Relaxed structures: P63/mmc Ti2GaC(0001) on P42/mnm TaO2(110)

12 cells of Ti2GaC(0001) on 5 of TaO2(110), with [1-210] along [1-1-2]; the film is strained by +4.2% and −1.8% in the plane and −0.5% along its normal. The learned potential PET-MAD placed the film on the substrate, for up to three pairs of terminations. DFT then relaxed up to 6 Å on each side of the interface, with the rest of the substrate held and the rest of the film rigid, and the same atoms of each slab alone.

The interface (24 C, 24 Ga, 80 O, 40 Ta and 48 Ti atoms), relaxed in r2SCAN+rVV10:
216
Lattice="-5.7068 6.9976 0 -8.5602 -6.9976 0 0 0 40.32" pbc="T T F"
O -8.555 -6.994 7.41
O -11.408 0.003 7.41
O -8.555 0.003 7.41
O -5.702 0.003 7.41
O -2.848 0.004 7.41
O -9.981 -4.92 8.543
O -7.127 -4.92 8.543
O -9.981 -2.098 8.524
O -7.128 -2.098 8.524
O -4.274 -2.098 8.524
O -9.981 2.078 8.543
O -7.127 2.078 8.543
O -4.274 2.078 8.543
O -7.128 4.9 8.524
O -4.274 4.9 8.524
Ta -12.834 -0.012 8.664
Ta -9.981 -0.012 8.664
Ta -7.128 -0.012 8.664
Ta -4.274 -0.012 8.664
Ta -1.421 -0.012 8.664
Ta -11.402 -3.507 8.982
Ta -8.549 -3.507 8.982
Ta -5.696 -3.507 8.982
Ta -8.549 3.491 8.982
Ta -5.696 3.491 8.982
O -11.411 -0.009 10.153
O -8.557 -0.009 10.153
O -5.704 -0.009 10.153
O -2.851 -0.009 10.153
O -5.704 6.989 10.153
O -8.561 -3.496 10.829
O -5.708 -3.496 10.829
O -8.561 3.501 10.829
O -5.708 3.501 10.829
O -2.854 3.501 10.829
O -7.137 -5.493 12.231
O -12.841 -1.505 12.236
O -9.987 -1.505 12.236
O -7.134 -1.505 12.236
O -4.28 -1.505 12.236
O -9.991 1.504 12.231
O -7.137 1.504 12.231
O -4.284 1.504 12.231
O -1.43 1.505 12.231
O -7.134 5.492 12.236
Ta -11.414 -0.001 12.292
Ta -8.56 -0.001 12.292
Ta -5.707 -0.001 12.292
Ta -2.853 -0.001 12.292
Ta -5.707 6.996 12.292
Ta -9.985 -3.5 12.373
Ta -7.132 -3.5 12.373
Ta -9.985 3.498 12.373
Ta -7.132 3.498 12.373
Ta -4.278 3.498 12.373
O -8.56 -3.499 13.821
O -5.707 -3.499 13.821
O -8.56 3.499 13.821
O -5.707 3.499 13.821
O -2.853 3.499 13.821
O -11.414 0 14.317
O -8.56 0 14.317
O -5.707 0 14.317
O -2.853 0 14.317
O 0 0 14.317
O -4.216 -1.937 15.528
O -7.212 -2.037 15.624
O -10.02 -2.062 15.683
O -7.14 2.066 15.704
O -7.084 4.945 15.65
O -4.299 5.045 15.703
O -9.97 -4.967 15.79
O -7.164 -4.914 15.797
Ta -9.814 -0.058 15.826
Ta -1.487 -0.093 15.784
Ta -4.468 -0.031 15.846
Ta -12.764 0.058 15.809
O -10.029 1.899 15.783
O -4.256 1.956 15.772
Ta -8.699 3.492 15.837
Ta -5.621 3.509 15.849
Ta -8.574 -3.47 15.872
Ta -5.591 -3.462 15.878
Ta -7.134 0.044 15.86
Ta -2.927 3.495 15.884
O -5.692 6.957 17
O -2.835 -0.22 17.078
O -11.394 -0.038 17.099
O -5.704 -0.491 17.29
O -8.625 -0.323 17.315
O -8.215 3.845 17.739
O -6.02 -3.1 17.79
O -5.676 3.542 17.846
O -8.684 -3.238 17.853
O -3.019 3.649 17.864
O -7.107 1.302 18.165
O -4.273 1.271 18.377
O -1.411 1.572 18.55
Ta -4.252 -3.144 18.669
O -9.841 1.922 18.742
O -6.877 -5.271 18.756
Ta -7.137 2.928 19.192
Ta -8.462 0.232 19.349
Ta -5.782 0.219 19.286
Ta -4.347 2.971 19.314
Ta -10.151 -3.565 19.359
Ta -7.335 -3.387 19.373
O -10.185 -1.296 19.366
Ta -11.054 0.411 19.491
Ta -2.8 0.487 19.512
O -4.163 -1.07 19.592
Ta -8.427 -6.064 19.655
O -7.113 -1.35 19.665
O -1.168 -0.564 20.025
O -5.515 -3.309 20.233
O -12.754 -0.416 20.208
O -8.584 3.833 20.198
O -5.925 3.708 20.537
O -11.766 -3.045 20.729
O -8.815 -2.737 20.791
Ti -7.454 -1.349 21.823
Ti -6.19 1.551 21.838
Ti -4.277 -0.721 21.892
Ti -3.069 2.126 21.928
Ti -8.594 -4.346 21.991
Ti -5.547 -3.783 22.046
Ti -10.425 -1.964 21.964
Ti -1.249 -0.152 22.024
Ti -9.353 0.924 21.989
Ti -8.046 3.893 22.031
Ti -4.899 4.477 22.04
Ti -12.384 0.386 22.062
C -4.068 -2.534 23.035
C -5.95 -0.2 23.039
C -10.233 -3.685 23.148
C -7.156 -3.105 23.114
C -9.033 -0.791 23.117
C -7.847 2.133 23.076
C -4.742 2.73 23.086
C -6.646 5.058 23.114
C -8.355 -6.065 23.231
C -12.096 -1.36 23.164
C -2.892 0.379 23.172
C -10.953 1.524 23.214
Ti -5.727 -1.929 24.189
Ti -2.644 -1.375 24.249
Ti -7.586 0.381 24.189
Ti -4.55 0.973 24.209
Ti -9.511 2.721 24.243
Ti -6.408 3.283 24.247
Ti -6.943 -4.876 24.296
Ti -8.793 -2.532 24.267
Ti -10.689 -0.216 24.29
Ti -1.471 1.55 24.277
Ti -3.316 3.88 24.298
Ti -5.245 6.19 24.291
Ga -8.6 -4.314 26.427
Ga -5.509 -3.731 26.427
Ga -10.503 -1.981 26.427
Ga -7.411 -1.398 26.427
Ga -4.32 -0.815 26.427
Ga -1.229 -0.232 26.427
Ga -12.405 0.351 26.427
Ga -9.314 0.934 26.427
Ga -6.223 1.517 26.427
Ga -3.131 2.1 26.427
Ga -8.125 3.85 26.427
Ga -5.034 4.433 26.427
Ti -6.913 -4.878 28.575
Ti -8.815 -2.546 28.575
Ti -5.724 -1.962 28.575
Ti -2.633 -1.379 28.575
Ti -10.717 -0.213 28.575
Ti -7.626 0.37 28.575
Ti -4.535 0.953 28.575
Ti -1.444 1.536 28.575
Ti -9.528 2.703 28.575
Ti -6.437 3.286 28.575
Ti -3.346 3.869 28.575
Ti -5.248 6.201 28.575
C -8.338 -6.044 29.71
C -10.24 -3.712 29.71
C -7.149 -3.129 29.71
C -4.057 -2.546 29.71
C -12.142 -1.379 29.71
C -9.051 -0.796 29.71
C -5.96 -0.213 29.71
C -2.869 0.37 29.71
C -10.953 1.536 29.71
C -7.862 2.12 29.71
C -4.771 2.703 29.71
C -6.673 5.035 29.71
Ti -8.573 -4.292 30.854
Ti -5.482 -3.709 30.854
Ti -10.475 -1.96 30.854
Ti -7.384 -1.377 30.854
Ti -4.293 -0.794 30.854
Ti -1.201 -0.21 30.854
Ti -12.377 0.373 30.854
Ti -9.286 0.956 30.854
Ti -6.195 1.539 30.854
Ti -3.104 2.122 30.854
Ti -8.097 3.872 30.854
Ti -5.006 4.455 30.854
Ga -6.883 -4.861 32.969
Ga -8.785 -2.528 32.969
Ga -5.694 -1.945 32.969
Ga -2.603 -1.362 32.969
Ga -10.688 -0.195 32.969
Ga -7.596 0.388 32.969
Ga -4.505 0.971 32.969
Ga -1.414 1.554 32.969
Ga -9.499 2.72 32.969
Ga -6.408 3.303 32.969
Ga -3.316 3.886 32.969
Ga -5.219 6.219 32.969

The strained slab of P63/mmc Ti2GaC(0001) alone (24 C, 24 Ga and 48 Ti atoms), relaxed in r2SCAN+rVV10:
96
Lattice="-5.7068 6.9976 0 -8.5602 -6.9976 0 0 0 24" pbc="T T F"
Ti -8.472 -4.175 6.512
Ti -5.382 -3.592 6.512
Ti -10.374 -1.842 6.512
Ti -7.284 -1.259 6.512
Ti -4.192 -0.676 6.512
Ti -1.101 -0.093 6.512
Ti -12.277 0.491 6.512
Ti -9.186 1.073 6.512
Ti -6.094 1.657 6.512
Ti -3.004 2.24 6.512
Ti -7.997 3.989 6.512
Ti -4.906 4.572 6.512
C -8.236 -5.925 7.612
C -10.138 -3.592 7.612
C -7.047 -3.009 7.612
C -3.956 -2.426 7.612
C -12.041 -1.26 7.612
C -8.949 -0.677 7.612
C -5.858 -0.094 7.611
C -2.767 0.49 7.612
C -10.852 1.656 7.612
C -7.761 2.239 7.612
C -4.669 2.822 7.612
C -6.572 5.155 7.612
Ti -9.901 -5.342 8.769
Ti -6.81 -4.759 8.77
Ti -11.803 -3.009 8.769
Ti -8.712 -2.426 8.769
Ti -5.621 -1.843 8.769
Ti -2.529 -1.26 8.769
Ti -13.705 -0.677 8.769
Ti -10.614 -0.094 8.769
Ti -7.523 0.49 8.769
Ti -4.432 1.073 8.769
Ti -9.425 2.822 8.769
Ti -6.334 3.405 8.769
Ga -8.508 -4.202 10.933
Ga -5.417 -3.619 10.933
Ga -10.41 -1.87 10.933
Ga -7.319 -1.286 10.933
Ga -4.228 -0.703 10.933
Ga -1.137 -0.12 10.933
Ga -12.312 0.463 10.933
Ga -9.221 1.046 10.933
Ga -6.13 1.629 10.933
Ga -3.039 2.212 10.933
Ga -8.032 3.962 10.933
Ga -4.941 4.545 10.933
Ti -6.82 -4.766 13.081
Ti -8.723 -2.434 13.081
Ti -5.631 -1.851 13.081
Ti -2.54 -1.268 13.081
Ti -10.625 -0.101 13.081
Ti -7.534 0.482 13.081
Ti -4.442 1.065 13.081
Ti -1.351 1.648 13.081
Ti -9.436 2.814 13.081
Ti -6.345 3.397 13.081
Ti -3.254 3.981 13.081
Ti -5.156 6.313 13.081
C -8.245 -5.933 14.216
C -10.147 -3.6 14.216
C -7.056 -3.017 14.216
C -3.965 -2.434 14.216
C -12.05 -1.267 14.216
C -8.958 -0.684 14.216
C -5.867 -0.101 14.216
C -2.776 0.482 14.216
C -10.861 1.648 14.216
C -7.77 2.231 14.216
C -4.678 2.814 14.216
C -6.581 5.147 14.216
Ti -8.48 -4.181 15.36
Ti -5.389 -3.597 15.36
Ti -10.383 -1.848 15.36
Ti -7.291 -1.265 15.36
Ti -4.2 -0.682 15.36
Ti -1.109 -0.099 15.36
Ti -12.285 0.485 15.36
Ti -9.194 1.068 15.36
Ti -6.102 1.651 15.36
Ti -3.011 2.234 15.36
Ti -8.005 3.983 15.36
Ti -4.913 4.566 15.36
Ga -9.882 -5.332 17.475
Ga -6.791 -4.749 17.475
Ga -11.784 -2.999 17.475
Ga -8.693 -2.416 17.475
Ga -5.602 -1.833 17.475
Ga -2.51 -1.25 17.475
Ga -13.686 -0.667 17.475
Ga -10.595 -0.084 17.475
Ga -7.504 0.499 17.475
Ga -4.413 1.083 17.475
Ga -9.406 2.832 17.475
Ga -6.315 3.415 17.475
